Relaxed point defects in GeCdIn3N5 (C2221)

Each is one defect in a periodic cell, named by the atoms that it adds and removes. Nearby atoms may have rearranged, and its site needn't be the most stable one. Unless it was free, the lattice is the bulk crystal's, which may come from another functional.

One interstitial N atom (Cd8Ge8In24N41, charge +3), loosely relaxed in r2SCAN:
81
Lattice="10.1125 0 0 5.0563 0 9.7189 2.5281 -11.841 0" pbc="T T T"
N 6.324 -4.653 0.029
N 1.302 -4.649 0.029
N 11.498 -9.643 0.146
N 6.164 -10.324 0.944
Cd 2.279 -1.304 1.045
Ge 8.054 -10.765 1.146
Ge 12.583 -10.745 1.211
In 10.213 -8.292 1.158
In 7.549 -5.969 1.181
In 2.552 -5.946 1.186
In 5.056 -3.369 1.198
In 10.072 -3.423 1.19
Cd 7.656 -1.165 1.208
In 4.924 -8.376 1.294
N 5.886 -11.225 1.923
N 8.886 -9.579 2.224
N 6.981 -11.834 2.337
N 3.522 -9.611 2.279
N 6.296 -7.222 2.423
N 3.787 -4.656 2.358
N 8.788 -4.679 2.352
N 9.132 -0.015 2.418
N 11.361 -7.087 2.463
N 6.197 -2.178 2.602
N 11.203 -2.211 2.625
In 7.604 -8.463 3.596
In 5.068 -5.855 3.613
In 10.081 -5.835 3.627
In 7.581 -3.462 3.639
In 12.632 -3.46 3.613
Ge 10.071 -1.099 3.64
Cd 10.174 -10.781 3.676
In 12.549 -8.388 3.669
Ge 5.124 -1.2 3.753
Cd 4.761 -10.589 3.852
N 3.895 -2.205 4.681
N 8.939 -2.179 4.674
N 8.568 -11.838 4.825
N 8.853 -7.175 4.771
N 13.926 -7.157 4.781
N 6.333 -4.674 4.893
N 11.368 -4.64 4.879
N 10.99 -0.054 4.918
N 6.451 -9.693 4.957
N 11.488 -9.637 5.069
Ge 7.578 -10.777 6.027
In 10.072 -8.383 6.049
In 5.124 -8.345 5.999
In 7.595 -5.97 6.049
In 12.639 -5.909 5.996
Ge 12.602 -10.739 6.088
In 5.066 -3.398 6.086
In 10.095 -3.371 6.058
Cd 7.608 -1.072 6.09
Cd 12.61 -1.101 6.067
N 13.826 -9.656 7.038
N 8.695 -9.667 7.061
N 8.831 -4.671 7.224
N 13.873 -4.669 7.223
N 4.096 -0.034 7.208
N 6.307 -7.163 7.32
N 11.33 -7.139 7.284
N 11.659 -11.755 7.365
N 6.206 -2.165 7.46
N 11.21 -2.177 7.462
In 12.843 -8.225 8.212
Cd 15.274 -10.72 8.389
Cd 10.01 -10.823 8.461
In 7.585 -8.463 8.467
In 10.108 -5.848 8.496
In 15.202 -5.817 8.47
In 7.606 -3.441 8.467
In 12.616 -3.447 8.471
Ge 5.022 -1.09 8.46
Ge 10.117 -1.069 8.489
N 14.035 -2.213 9.486
N 8.976 -2.127 9.55
N 8.884 -7.2 9.633
N 13.921 -7.156 9.644
N 11.252 -0.013 9.595
N 8.469 -11.816 9.684

One interstitial N atom (Cd8Ge8In24N41, charge -1), loosely relaxed in r2SCAN:
81
Lattice="10.1125 0 0 5.0563 0 9.7189 2.5281 -11.841 0" pbc="T T T"
N 6.328 -4.672 0.048
N 1.282 -4.633 0.036
N 11.489 -9.665 0.224
N 6.475 -9.63 0.18
N 3.846 -11.471 0.575
Ge 7.599 -10.73 1.212
In 5.023 -8.428 1.212
In 10.097 -8.353 1.218
In 2.507 -5.96 1.202
In 7.573 -5.973 1.207
In 5.074 -3.382 1.222
In 10.105 -3.339 1.176
Cd 7.584 -1.037 1.211
Ge 12.57 -10.602 1.437
Cd 2.705 -1.184 1.378
N 8.73 -9.634 2.243
N 8.814 -4.628 2.339
N 3.598 -9.483 2.411
N 3.76 -4.66 2.367
N 6.675 -11.77 2.482
N 11.608 -11.812 2.502
N 6.29 -7.191 2.451
N 11.319 -7.119 2.488
N 6.198 -2.15 2.617
N 11.219 -2.158 2.603
Cd 5.042 -10.711 3.621
In 7.572 -8.449 3.637
In 5.041 -5.894 3.603
In 10.067 -5.818 3.637
In 12.606 -3.457 3.625
In 7.584 -3.431 3.632
Cd 10.072 -10.716 3.702
Ge 5.076 -1.06 3.662
Ge 10.093 -1.066 3.653
In 12.573 -8.331 3.756
N 3.893 -2.17 4.62
N 8.972 -2.174 4.67
N 13.609 -11.815 4.822
N 8.854 -7.158 4.802
N 6.349 -4.711 4.838
N 8.549 -11.836 4.893
N 13.926 -7.11 4.872
N 11.371 -4.649 4.912
N 6.446 -9.639 5.047
N 11.481 -9.637 5.094
In 4.998 -3.478 5.947
Cd 12.604 -1.094 6.017
Ge 7.564 -10.747 6.067
Ge 12.665 -10.746 6.053
In 5.06 -8.372 6.083
In 10.073 -8.362 6.091
In 7.573 -5.964 6.077
In 12.599 -5.947 6.105
In 10.095 -3.361 6.085
Cd 7.573 -1.094 6.089
N 8.69 -9.658 7.118
N 13.79 -9.657 7.099
N 13.858 -4.659 7.241
N 8.809 -4.648 7.241
N 4.033 -0.002 7.224
N 9.206 -0.034 7.231
N 6.126 -2.325 7.299
N 6.305 -7.166 7.356
N 11.328 -7.162 7.357
N 11.258 -2.172 7.47
Cd 10.28 -10.64 8.34
Ge 4.988 -1.216 8.287
Cd 15.174 -10.768 8.51
In 7.57 -8.466 8.532
In 12.659 -8.431 8.495
In 10.076 -5.852 8.518
In 15.17 -5.835 8.495
In 7.556 -3.39 8.485
In 12.618 -3.446 8.509
Ge 10.128 -1.079 8.503
N 6.388 -0.367 9.164
N 9.006 -2.193 9.523
N 14.007 -2.141 9.499
N 13.599 -11.824 9.717
N 8.849 -7.177 9.68
N 13.929 -7.144 9.657

One interstitial N atom (Cd8Ge8In24N41, charge -3), loosely relaxed in r2SCAN:
81
Lattice="10.1125 0 0 5.0563 0 9.7189 2.5281 -11.841 0" pbc="T T T"
N 0.926 -0.002 0.026
N 6.323 -4.618 0.075
N 6.413 -9.684 0.212
N 11.519 -9.622 0.194
Ge 7.61 -10.765 1.195
Ge 12.617 -10.75 1.235
In 5.058 -8.35 1.237
In 10.113 -8.341 1.194
In 7.586 -5.928 1.217
In 2.531 -5.79 1.207
N 2.536 -3.43 1.202
In 4.838 -3.395 1.228
In 10.335 -3.406 1.195
Cd 2.53 -1.142 1.211
Cd 7.584 -1.111 1.216
N 3.664 -9.65 2.238
N 8.751 -9.662 2.219
N 8.852 -4.623 2.359
N 4.132 -0.007 2.408
N 11.605 -11.772 2.452
N 6.395 -7.235 2.498
N 11.353 -7.13 2.461
N 3.996 -4.943 2.613
N 6.169 -2.203 2.582
N 11.123 -2.048 2.795
In 2.558 -3.46 3.464
Cd 5.046 -10.826 3.572
In 12.639 -8.416 3.603
In 10.082 -5.846 3.629
In 7.588 -3.425 3.631
Ge 5.083 -1.093 3.63
Cd 10.087 -10.733 3.677
In 7.632 -8.516 3.656
Ge 10.011 -1.002 3.725
In 5.226 -5.994 3.811
N 3.936 -2.191 4.627
N 8.857 -7.171 4.826
N 11.369 -4.634 4.848
N 8.88 -2.119 4.755
N 13.57 -11.743 4.872
N 13.939 -7.259 4.868
N 6.04 -0.018 4.875
N 6.461 -9.74 5.008
N 11.493 -9.588 5.03
N 6.431 -4.648 4.998
In 12.594 -5.969 5.978
Cd 12.668 -1.051 5.955
Ge 7.599 -10.785 6.081
Ge 12.629 -10.676 6.064
In 5.075 -8.502 6.052
In 10.094 -8.382 6.094
In 5.052 -3.374 6.075
In 10.121 -3.338 6.07
In 7.637 -5.951 6.171
Cd 7.562 -1.079 6.194
N 8.726 -9.679 7.119
N 13.777 -9.654 7.137
N 13.794 -4.658 7.15
N 11.695 -11.747 7.264
N 6.306 -7.266 7.263
N 11.353 -7.162 7.329
N 8.868 -4.623 7.295
N 4.093 -0.011 7.284
N 11.351 -2.11 7.386
N 6.171 -2.197 7.527
In 15.003 -6.013 8.329
Ge 10.216 -0.992 8.412
Cd 15.227 -10.732 8.5
In 12.577 -8.504 8.503
In 7.606 -8.43 8.526
In 10.143 -5.834 8.526
In 12.64 -3.424 8.512
Ge 5.034 -1.097 8.529
Cd 10.1 -10.819 8.551
In 7.56 -3.461 8.677
N 9.104 -2.038 9.345
N 6.118 -4.95 9.523
N 14.054 -2.205 9.571
N 13.68 -11.774 9.688
N 13.826 -7.232 9.654
N 8.882 -7.142 9.678

One interstitial N atom (Cd8Ge8In24N41, charge +2, atomic moments summing to 0.7 μB), loosely relaxed in r2SCAN:
81
Lattice="10.1125 0 0 5.0563 0 9.7189 2.5281 -11.841 0" pbc="T T T"
N 1.281 -4.656 0.04
N 6.001 -0.004 0.001
N 6.328 -4.69 0.05
N 11.503 -9.676 0.228
N 6.446 -9.644 0.199
N 3.709 -11.631 0.562
Ge 7.593 -10.748 1.215
In 5.042 -8.384 1.223
In 10.08 -8.351 1.229
In 2.508 -5.977 1.213
In 7.579 -5.981 1.215
In 5.075 -3.409 1.216
In 10.112 -3.382 1.189
Cd 7.572 -1.053 1.204
Cd 2.779 -1.277 1.43
Ge 12.464 -10.521 1.549
N 8.73 -9.659 2.241
N 8.825 -4.652 2.349
N 3.636 -9.531 2.396
N 3.759 -4.672 2.37
N 6.663 -11.787 2.486
N 11.612 -11.837 2.494
N 6.302 -7.189 2.469
N 11.334 -7.154 2.492
N 6.195 -2.171 2.606
N 11.231 -2.157 2.583
In 7.575 -8.464 3.637
In 5.049 -5.891 3.613
In 10.08 -5.843 3.641
In 12.612 -3.484 3.644
In 7.591 -3.443 3.622
Cd 5.069 -10.734 3.666
Cd 10.051 -10.729 3.717
Ge 5.077 -1.086 3.664
Ge 10.106 -1.083 3.663
In 12.599 -8.339 3.766
N 3.898 -2.189 4.641
N 8.987 -2.196 4.663
N 13.609 -11.822 4.824
N 8.856 -7.178 4.798
N 6.365 -4.715 4.844
N 13.941 -7.125 4.871
N 11.377 -4.671 4.914
N 6.019 -0.024 4.897
N 11.486 -9.654 5.076
N 6.459 -9.644 5.059
In 5.018 -3.504 5.944
Cd 12.578 -1.116 6.009
Ge 7.575 -10.759 6.057
Ge 12.666 -10.755 6.054
In 5.064 -8.389 6.095
In 10.083 -8.364 6.071
In 7.577 -5.989 6.068
In 12.611 -5.967 6.107
In 10.098 -3.388 6.081
Cd 7.595 -1.107 6.059
N 8.698 -9.684 7.134
N 13.787 -9.671 7.112
N 8.82 -4.68 7.23
N 13.87 -4.666 7.242
N 9.194 -0.054 7.231
N 4.021 -0.002 7.227
N 6.156 -2.313 7.325
N 6.305 -7.177 7.357
N 11.335 -7.184 7.356
N 11.252 -2.191 7.477
Ge 4.871 -1.321 8.17
Cd 10.361 -10.564 8.282
Cd 15.156 -10.783 8.525
In 7.576 -8.457 8.523
In 12.666 -8.436 8.502
In 10.084 -5.876 8.511
In 15.171 -5.853 8.496
In 7.573 -3.467 8.478
In 12.603 -3.484 8.501
Ge 10.122 -1.096 8.5
N 6.235 -0.211 9.15
N 8.971 -2.202 9.511
N 14.025 -2.162 9.497
N 8.849 -7.185 9.682
N 13.928 -7.157 9.661

One interstitial N atom (Cd8Ge8In24N41, charge -2, atomic moments summing to 0.8 μB), loosely relaxed in r2SCAN:
81
Lattice="10.1125 0 0 5.0563 0 9.7189 2.5281 -11.841 0" pbc="T T T"
N 3.455 -11.83 0.017
N 6.324 -4.63 0.067
N 6.429 -9.686 0.203
N 11.518 -9.622 0.191
N 2.417 -3.364 1.131
Ge 7.611 -10.765 1.202
Ge 12.618 -10.743 1.232
In 5.071 -8.376 1.234
In 10.108 -8.364 1.207
In 2.545 -5.919 1.217
In 7.587 -5.931 1.222
In 4.864 -3.397 1.202
In 10.281 -3.389 1.206
Cd 2.513 -1.098 1.204
Cd 7.587 -1.105 1.226
N 3.667 -9.653 2.243
N 8.74 -9.666 2.234
N 8.855 -4.628 2.368
N 4.122 -0.01 2.408
N 11.615 -11.771 2.454
N 6.377 -7.221 2.493
N 11.35 -7.163 2.484
N 3.94 -4.903 2.534
N 6.161 -2.21 2.577
N 11.141 -2.042 2.789
In 12.645 -3.467 3.472
Cd 5.057 -10.81 3.592
In 12.64 -8.444 3.629
In 10.092 -5.854 3.637
In 7.588 -3.419 3.629
Ge 5.072 -1.1 3.626
Cd 10.082 -10.741 3.683
In 7.621 -8.502 3.657
Ge 10.03 -0.981 3.728
In 5.184 -5.965 3.762
N 3.92 -2.204 4.617
N 8.9 -2.118 4.737
N 8.859 -7.169 4.825
N 13.582 -11.74 4.885
N 13.938 -7.235 4.853
N 11.384 -4.638 4.861
N 6.029 -0.03 4.871
N 6.459 -9.721 5.02
N 11.49 -9.607 5.045
N 6.403 -4.648 4.967
In 12.612 -5.966 6.006
Cd 12.665 -1.062 5.969
Ge 7.595 -10.787 6.076
Ge 12.634 -10.681 6.082
In 5.074 -8.472 6.057
In 10.097 -8.381 6.092
In 7.627 -5.946 6.139
In 5.049 -3.369 6.067
In 10.124 -3.336 6.064
Cd 7.568 -1.075 6.177
N 8.727 -9.684 7.108
N 13.782 -9.643 7.139
N 13.834 -4.663 7.188
N 11.7 -11.764 7.276
N 6.316 -7.241 7.277
N 11.359 -7.163 7.33
N 8.861 -4.625 7.279
N 4.092 -0.016 7.282
N 11.337 -2.121 7.404
N 6.172 -2.199 7.517
In 15.049 -5.998 8.369
Ge 10.217 -0.994 8.433
Cd 10.106 -10.805 8.536
Cd 15.224 -10.736 8.497
In 12.595 -8.487 8.51
In 7.607 -8.448 8.51
In 10.137 -5.843 8.514
In 12.641 -3.426 8.516
Ge 5.039 -1.094 8.525
In 7.566 -3.453 8.627
N 9.096 -2.052 9.375
N 6.199 -4.96 9.603
N 14.055 -2.202 9.567
N 13.682 -11.78 9.7
N 8.899 -7.175 9.664
N 13.853 -7.213 9.668

One interstitial Cd atom (Cd9Ge8In24N40, charge +2), relaxed in r2SCAN:
81
Lattice="10.1125 0 0 5.0563 0 9.7189 2.5281 -11.841 0" pbc="T T T"
N 6.369 -4.687 0.02
N 1.282 -4.621 0.049
N 6.452 -9.662 0.239
N 11.431 -9.598 0.152
Cd 5.058 -11.248 1.216
Ge 7.744 -10.705 1.235
Ge 12.481 -10.709 1.189
In 5.042 -8.255 1.211
In 10.124 -8.3 1.217
In 7.583 -5.989 1.208
In 2.529 -5.929 1.214
In 5.156 -3.427 1.222
In 9.999 -3.425 1.198
Cd 2.515 -1.958 1.204
Cd 7.58 -1.094 1.211
N 3.653 -9.669 2.192
N 8.802 -9.599 2.267
N 11.644 -11.835 2.426
N 8.792 -4.689 2.399
N 3.772 -4.622 2.382
N 6.719 -11.741 2.482
N 6.298 -7.146 2.503
N 11.392 -7.137 2.489
N 6.197 -2.168 2.626
N 11.17 -2.284 2.679
In 7.588 -8.45 3.639
In 12.646 -8.452 3.649
Ge 10.088 -1.065 3.637
Cd 10.112 -10.76 3.679
In 10.118 -5.85 3.652
In 5.046 -5.842 3.666
In 7.581 -3.442 3.665
Ge 5.067 -1.084 3.663
In 12.646 -3.5 3.756
Cd 5.058 -10.718 3.902
N 3.906 -2.154 4.678
N 8.97 -2.164 4.665
N 8.865 -7.162 4.781
N 13.924 -7.171 4.81
N 8.544 -11.831 4.869
N 6.331 -4.648 4.92
N 11.053 -0.015 4.865
N 11.509 -9.655 5.043
N 11.381 -4.689 4.959
N 6.472 -9.594 5.089
In 10.115 -8.355 6.035
In 7.579 -5.986 6.042
Cd 7.585 -1.08 6.049
Ge 7.583 -10.745 6.073
Ge 12.64 -10.746 6.069
In 5.051 -8.347 6.113
In 12.645 -5.993 6.1
In 5.053 -3.359 6.073
In 10.113 -3.347 6.068
Cd 12.636 -1.076 6.098
N 13.776 -9.661 7.095
N 8.69 -9.594 7.062
N 8.847 -4.685 7.179
N 13.885 -4.65 7.224
N 6.623 -11.832 7.276
N 11.353 -7.192 7.346
N 9.164 -0.008 7.277
N 6.302 -7.133 7.35
N 6.202 -2.159 7.468
N 11.246 -2.16 7.476
Cd 10.1 -10.722 8.249
In 7.578 -3.509 8.385
Cd 15.171 -10.759 8.469
In 12.639 -8.471 8.496
In 7.574 -8.43 8.497
In 10.118 -5.85 8.47
In 15.159 -5.838 8.499
In 12.636 -3.439 8.475
Ge 5.044 -1.086 8.48
Ge 10.13 -1.06 8.504
N 9.044 -2.278 9.462
N 14.018 -2.166 9.514
N 13.909 -7.163 9.647
N 8.848 -7.125 9.646
N 8.452 -11.756 9.67
N 13.631 -11.831 9.714

One interstitial Ge atom (Cd8Ge9In24N40, charge +4), loosely relaxed in r2SCAN:
81
Lattice="10.1125 0 0 5.0563 0 9.7189 2.5281 -11.841 0" pbc="T T T"
N 1.234 -4.607 0.002
N 6.461 -9.722 0.121
N 3.951 -6.989 0.099
N 11.52 -9.632 0.184
N 6.171 -4.765 0.157
Ge 7.579 -10.794 1.194
Ge 12.616 -10.775 1.204
In 5.048 -8.677 1.195
In 10.092 -8.442 1.204
In 2.236 -5.964 1.215
In 7.852 -5.966 1.179
Ge 5.04 -5.873 1.2
In 10.103 -3.287 1.194
In 5.036 -3.015 1.202
Cd 2.481 -1.002 1.197
Cd 7.602 -1.033 1.2
N 8.668 -9.648 2.221
N 3.911 -4.766 2.248
N 3.629 -9.709 2.273
N 6.138 -6.987 2.303
N 11.664 -11.831 2.417
N 8.856 -4.606 2.386
N 4.079 -0.002 2.415
N 11.289 -7.205 2.518
N 11.258 -2.157 2.594
N 6.219 -2.106 2.649
Cd 10.094 -10.778 3.622
In 7.583 -8.495 3.641
In 12.627 -8.487 3.643
In 7.576 -3.41 3.644
Ge 10.106 -1.057 3.627
Cd 5.052 -10.81 3.678
In 10.09 -5.837 3.678
In 12.621 -3.39 3.651
Ge 5.046 -1.028 3.663
In 5.039 -5.833 3.96
N 3.917 -2.179 4.642
N 8.961 -2.144 4.636
N 8.811 -7.159 4.768
N 13.901 -7.221 4.848
N 8.533 -11.801 4.865
N 11.415 -4.653 4.883
N 11.072 -0.014 4.856
N 11.493 -9.678 5.011
N 6.426 -9.633 5.024
N 6.348 -4.585 4.971
Ge 12.634 -10.76 6.044
In 10.082 -8.44 5.995
In 10.116 -3.293 6.005
Cd 7.57 -1.055 6.044
Ge 7.564 -10.736 6.068
In 5.054 -8.433 6.121
In 7.574 -5.962 6.059
In 12.626 -5.978 6.06
In 5.023 -3.297 6.114
Cd 12.629 -1.06 6.074
N 13.764 -9.682 7.098
N 8.708 -9.634 7.103
N 8.793 -4.581 7.149
N 11.671 -11.835 7.244
N 13.84 -4.657 7.236
N 6.592 -11.815 7.266
N 6.33 -7.155 7.347
N 11.342 -7.219 7.27
N 11.227 -2.191 7.483
N 6.178 -2.131 7.471
In 10.093 -5.833 8.166
Cd 10.091 -10.821 8.433
In 15.161 -5.843 8.441
Cd 15.159 -10.768 8.502
In 7.548 -8.493 8.478
In 12.622 -8.495 8.462
In 7.568 -3.396 8.47
In 12.633 -3.402 8.473
Ge 5.03 -1.046 8.481
Ge 10.102 -1.034 8.458
N 14.001 -2.158 9.51
N 8.919 -2.096 9.476
N 13.957 -7.215 9.595
N 8.516 -11.817 9.694
N 11.077 -0.012 9.707

One interstitial Ge atom (Cd8Ge9In24N40, charge +2), loosely relaxed in r2SCAN:
81
Lattice="10.1125 0 0 5.0563 0 9.7189 2.5281 -11.841 0" pbc="T T T"
N 1.241 -4.765 0.008
N 6.403 -4.768 0
N 5.989 0 0.024
N 0.792 -0.031 0.079
N 6.429 -9.645 0.187
N 11.466 -9.631 0.184
Ge 1.389 -1.597 0.945
In 9.914 -3.672 1.142
Cd 3.785 -1.095 1.106
Ge 7.678 -10.576 1.217
In 5.014 -8.399 1.222
In 10.141 -8.304 1.204
In 7.549 -6.097 1.216
In 2.525 -5.998 1.21
In 5.182 -3.576 1.222
Cd 7.565 -1.075 1.218
Ge 12.526 -10.682 1.287
N 3.621 -9.653 2.259
N 8.775 -9.536 2.264
N 8.722 -4.761 2.443
N 3.746 -4.662 2.37
N 11.574 -11.797 2.458
N 6.245 -7.206 2.507
N 11.363 -7.142 2.509
N 6.773 -11.613 2.592
N 6.162 -2.169 2.603
N 11.042 -2.131 2.665
Cd 5.003 -10.748 3.646
In 12.612 -3.411 3.598
Cd 10.057 -10.7 3.69
In 12.609 -8.453 3.679
In 7.551 -8.45 3.688
In 5.015 -5.883 3.668
In 10.093 -5.895 3.698
In 7.543 -3.441 3.677
Ge 5.123 -1.05 3.724
Ge 9.953 -1.002 3.726
N 3.906 -2.152 4.621
N 8.893 -2.162 4.721
N 8.845 -7.191 4.847
N 13.899 -7.185 4.826
N 8.579 -11.834 4.938
N 13.542 -11.801 4.853
N 6.299 -4.67 4.906
N 11.38 -4.62 4.872
N 6.437 -9.682 5.063
N 11.47 -9.644 5.071
In 12.604 -5.964 6.042
In 5.016 -3.383 6.044
Cd 12.653 -1.009 5.96
Ge 7.576 -10.744 6.104
Ge 12.607 -10.726 6.087
In 5.036 -8.412 6.069
In 10.071 -8.413 6.114
In 7.557 -5.969 6.07
In 10.087 -3.372 6.067
Cd 7.569 -1.069 6.156
N 13.757 -9.662 7.112
N 8.729 -9.718 7.177
N 8.791 -4.653 7.225
N 13.872 -4.678 7.198
N 6.556 -11.812 7.282
N 11.687 -11.839 7.309
N 6.301 -7.208 7.309
N 11.329 -7.158 7.31
N 11.373 -2.162 7.338
N 6.134 -2.181 7.482
In 15.133 -5.924 8.42
In 12.615 -3.489 8.445
Ge 4.922 -1.113 8.419
Ge 10.256 -1.091 8.358
Cd 15.14 -10.721 8.517
In 7.574 -8.458 8.502
In 12.602 -8.444 8.465
In 10.073 -5.873 8.467
In 7.539 -3.458 8.526
Cd 10.096 -10.835 8.577
N 9.279 -2.416 9.291
N 13.98 -2.211 9.541
N 13.908 -7.193 9.633
N 8.859 -7.179 9.662

One interstitial Ge atom (Cd8Ge9In24N40, charge +3, atomic moments summing to 0.8 μB), loosely relaxed in r2SCAN:
81
Lattice="10.1125 0 0 5.0563 0 9.7189 2.5281 -11.841 0" pbc="T T T"
N 1.247 -4.723 0.029
N 5.951 -0.015 0.039
N 0.808 -0.022 0.053
N 6.426 -9.632 0.185
N 11.466 -9.644 0.178
Ge 1.411 -1.495 0.991
Cd 3.834 -1.126 1.128
Ge 7.659 -10.565 1.223
In 5.011 -8.39 1.223
In 10.14 -8.31 1.205
In 7.551 -6.1 1.217
In 2.523 -5.995 1.212
In 9.903 -3.66 1.154
In 5.189 -3.611 1.236
Cd 7.555 -1.072 1.215
Ge 12.525 -10.668 1.295
N 3.625 -9.654 2.263
N 8.773 -9.545 2.264
N 11.583 -11.809 2.445
N 8.72 -4.76 2.444
N 3.75 -4.675 2.377
N 6.248 -7.206 2.506
N 11.362 -7.145 2.501
N 6.758 -11.613 2.599
N 6.145 -2.164 2.598
N 11.058 -2.16 2.636
In 12.635 -3.434 3.616
Cd 5 -10.735 3.663
Cd 10.059 -10.699 3.686
In 7.552 -8.449 3.688
In 12.612 -8.442 3.68
In 5.022 -5.893 3.677
In 10.095 -5.899 3.693
In 7.534 -3.447 3.67
Ge 5.116 -1.047 3.738
Ge 9.956 -1.002 3.717
N 3.9 -2.149 4.635
N 8.909 -2.176 4.696
N 8.851 -7.195 4.841
N 13.903 -7.187 4.834
N 8.579 -11.83 4.939
N 13.546 -11.82 4.855
N 6.303 -4.669 4.91
N 11.384 -4.626 4.87
N 6.435 -9.675 5.067
N 11.474 -9.648 5.06
In 12.609 -5.967 6.048
In 5.017 -3.39 6.044
Cd 12.641 -1.018 5.978
Ge 7.573 -10.739 6.104
Ge 12.608 -10.723 6.078
In 5.037 -8.409 6.083
In 10.076 -8.414 6.106
In 7.559 -5.982 6.06
In 10.09 -3.385 6.056
Cd 7.573 -1.072 6.135
N 13.757 -9.673 7.115
N 8.723 -9.709 7.173
N 8.804 -4.667 7.21
N 13.873 -4.672 7.204
N 6.551 -11.814 7.28
N 11.67 -11.833 7.29
N 6.3 -7.195 7.32
N 11.334 -7.164 7.307
N 11.339 -2.17 7.373
N 6.146 -2.177 7.481
In 15.135 -5.911 8.431
Ge 4.922 -1.117 8.402
Ge 10.225 -1.066 8.351
Cd 15.128 -10.729 8.523
In 7.572 -8.452 8.501
In 12.61 -8.438 8.465
In 10.079 -5.887 8.464
In 7.527 -3.5 8.472
In 12.626 -3.487 8.454
Cd 10.108 -10.795 8.553
N 9.237 -2.429 9.28
N 13.999 -2.199 9.548
N 13.917 -7.19 9.637
N 8.852 -7.174 9.663
N 11.461 -4.766 9.712

One interstitial In atom (Cd8Ge8In25N40, charge +3), loosely relaxed in r2SCAN:
81
Lattice="10.1125 0 0 5.0563 0 9.7189 2.5281 -11.841 0" pbc="T T T"
N 1.267 -4.679 0.038
N 6.346 -4.736 0.027
N 11.441 -9.719 0.138
N 0.965 -0.121 0.08
N 6.543 -9.596 0.221
Cd 5.046 -10.791 1.176
Ge 7.741 -10.791 1.194
Ge 12.47 -10.793 1.225
In 10.112 -8.411 1.208
In 5.033 -8.095 1.218
In 2.481 -5.983 1.216
In 7.616 -6.012 1.195
In 5.104 -3.492 1.221
In 10.044 -3.459 1.189
In 2.524 -1.569 1.209
Cd 7.568 -1.167 1.212
N 3.564 -9.618 2.204
N 8.778 -9.721 2.275
N 4.064 -0.111 2.34
N 3.762 -4.71 2.379
N 8.813 -4.707 2.383
N 9.106 -0.071 2.441
N 11.347 -7.207 2.478
N 6.338 -7.144 2.531
N 11.258 -2.271 2.609
N 6.168 -2.232 2.612
In 7.591 -8.51 3.63
In 10.095 -5.903 3.644
In 7.572 -3.497 3.645
Ge 10.104 -1.129 3.63
Cd 10.113 -10.83 3.693
In 12.603 -8.46 3.693
In 5.048 -5.87 3.696
In 12.645 -3.558 3.712
Ge 5.035 -1.164 3.651
Cd 5.046 -10.814 3.911
N 8.987 -2.233 4.631
N 3.881 -2.217 4.679
N 8.853 -7.22 4.782
N 13.922 -7.207 4.819
N 5.981 -0.056 4.835
N 6.336 -4.681 4.93
N 11.372 -4.728 4.926
N 11.052 -0.088 4.872
N 6.467 -9.674 5.061
N 11.49 -9.715 5.057
In 10.097 -8.403 6.043
In 7.575 -6.032 6.047
Cd 7.579 -1.159 6.006
Ge 7.572 -10.816 6.063
Ge 12.635 -10.806 6.062
In 5.056 -8.407 6.087
In 12.637 -6.011 6.085
In 5.045 -3.408 6.079
In 10.103 -3.41 6.053
Cd 12.628 -1.156 6.127
N 8.677 -9.67 7.065
N 13.78 -9.722 7.074
N 8.826 -4.711 7.181
N 13.88 -4.697 7.232
N 6.299 -7.203 7.338
N 11.342 -7.217 7.323
N 4.112 -0.053 7.294
N 9.162 -0.091 7.256
N 6.215 -2.209 7.459
N 11.217 -2.244 7.495
Cd 10.115 -10.801 8.187
Cd 15.155 -10.832 8.448
In 12.67 -8.469 8.436
In 10.108 -5.875 8.442
In 7.563 -3.559 8.416
In 7.557 -8.498 8.497
In 15.162 -5.899 8.486
In 12.636 -3.496 8.493
Ge 5.057 -1.158 8.48
Ge 10.106 -1.137 8.501
N 8.953 -2.279 9.527
N 14.024 -2.214 9.518
N 8.806 -7.138 9.606
N 13.929 -7.22 9.651
N 11.095 -0.071 9.691

One interstitial In atom (Cd8Ge8In25N40, charge +1), loosely relaxed in r2SCAN:
81
Lattice="10.1125 0 0 5.0563 0 9.7189 2.5281 -11.841 0" pbc="T T T"
N 1.273 -4.657 0.037
N 5.932 -0.052 0.03
N 6.432 -9.629 0.169
N 11.485 -9.65 0.195
Ge 7.555 -10.665 1.22
Ge 12.668 -10.686 1.209
In 10.092 -8.433 1.233
In 5.07 -8.328 1.195
In 2.386 -6.056 1.208
In 7.725 -6.087 1.207
In 5.101 -4.351 1.24
In 10.108 -3.391 1.213
In 5.082 -1.773 1.233
Cd 2.304 -0.998 1.221
Cd 7.828 -0.97 1.196
N 3.711 -9.607 2.219
N 8.697 -9.667 2.276
N 8.814 -4.656 2.375
N 4.136 -0.056 2.414
N 11.776 -11.76 2.462
N 11.276 -7.214 2.509
N 6.319 -7.141 2.481
N 3.623 -4.962 2.561
N 11.239 -2.201 2.635
N 6.452 -1.768 2.877
Cd 10.122 -10.794 3.638
Cd 5.055 -10.735 3.629
In 12.655 -8.43 3.623
In 7.584 -3.406 3.635
In 12.674 -3.438 3.645
In 7.574 -8.45 3.678
In 10.109 -5.841 3.673
Ge 10.135 -1.066 3.667
In 5.078 -5.977 3.813
Ge 5.104 -0.926 3.879
N 8.993 -2.159 4.681
N 3.937 -2.141 4.681
N 13.644 -11.824 4.845
N 8.85 -7.152 4.812
N 13.916 -7.246 4.893
N 6.346 -4.629 4.903
N 11.405 -4.642 4.918
N 8.567 -11.672 5.008
N 11.519 -9.638 4.967
N 6.421 -9.652 5.052
Ge 12.663 -10.692 5.988
In 10.096 -8.439 6.003
In 5.059 -8.42 6.143
In 12.634 -5.973 6.068
In 7.581 -5.95 6.073
In 5.051 -3.365 6.081
In 10.116 -3.362 6.063
Cd 7.577 -1.076 6.064
Cd 12.64 -1.052 6.081
Ge 7.548 -10.662 6.173
N 13.794 -9.711 7.127
N 11.636 -11.701 7.158
N 8.694 -9.572 7.153
N 11.362 -7.258 7.241
N 8.822 -4.633 7.234
N 13.864 -4.64 7.218
N 6.587 -11.814 7.309
N 6.302 -7.138 7.334
N 6.18 -2.161 7.459
N 11.227 -2.144 7.474
In 10.082 -5.985 8.323
Ge 10.039 -0.957 8.291
Cd 15.156 -10.783 8.544
Cd 10.096 -10.734 8.48
In 12.639 -8.467 8.456
In 7.553 -8.412 8.535
In 15.143 -5.844 8.472
In 7.572 -3.428 8.502
In 12.607 -3.443 8.503
Ge 5.05 -1.062 8.476
N 8.755 -1.866 9.323
N 14.043 -2.19 9.504
N 13.987 -7.25 9.614
N 11.542 -4.989 9.555
N 8.496 -11.763 9.667
N 8.854 -7.119 9.677
